Relaxed crystal structures

LaH2S2I (P21/m), relaxed in r2SCAN:
{"group": "P2_1/m", "cell": {"a": 7.65, "b": 4.632, "c": 8.287, "beta": 115.77}, "sites": [["La", "2e", 0.171, 0.25, 0.3401], ["H", "2e", 0.2568, 0.25, 0.8158], ["H", "2e", 0.637, 0.25, 0.2802], ["S", "2e", 0.088, 0.25, 0.667], ["S", "2e", 0.6036, 0.25, 0.4263], ["I", "2e", 0.7596, 0.25, 0.9294]]}

LaSI (R-3m), relaxed in r2SCAN:
{"group": "R-3m", "cell": {"a": 4.746, "c": 33.897}, "sites": [["La", "6c", 0, 0, 0.1128], ["S", "6c", 0, 0, 0.198], ["I", "6c", 0, 0, 0.3868]]}

LaICl2 (Cmcm), relaxed in r2SCAN:
{"group": "Cmcm", "cell": {"a": 4.475, "b": 12.029, "c": 8.808}, "sites": [["La", "4c", 0, 0.2575, 0.25], ["I", "4c", 0, 0.5549, 0.25], ["Cl", "8f", 0, 0.1603, 0.5642]]}

Rb3LaI6 (R3), relaxed in r2SCAN:
{"group": "R3", "cell": {"a": 9.043, "c": 22.963}, "sites": [["La", "3a", 0, 0, 0], ["Rb", "3a", 0, 0, 0.4921], ["Rb", "3a", 0, 0, 0.209], ["Rb", "3a", 0, 0, 0.6985], ["I", "9b", 0.2666, 0.2873, 0.0858], ["I", "9b", 0.7309, 0.6808, 0.9255]]}

Na3LaI6 (R3), relaxed in r2SCAN:
{"group": "R3", "cell": {"a": 8.017, "c": 22.051}, "sites": [["La", "3a", 0, 0, 0], ["Na", "3a", 0, 0, 0.4945], ["Na", "3a", 0, 0, 0.1884], ["Na", "3a", 0, 0, 0.6841], ["I", "9b", 0.3128, 0.3098, 0.0904], ["I", "9b", 0.6762, 0.6537, 0.9235]]}

AlSI (P2/c), relaxed in r2SCAN:
{"group": "P2/c", "cell": {"a": 7.463, "b": 8.893, "c": 6.537, "beta": 96.62}, "sites": [["Al", "4g", 0.8677, 0.1164, 0.4103], ["S", "4g", 0.1805, 0.1118, 0.4442], ["I", "4g", 0.7181, 0.3396, 0.5366]]}

Sr2SI2 (P-3m1), relaxed in r2SCAN:
{"group": "P-3m1", "cell": {"a": 4.498, "c": 10.999}, "sites": [["S", "1a", 0, 0, 0], ["Sr", "2d", "1/3", "2/3", 0.1528], ["I", "2d", "1/3", "2/3", 0.67]]}
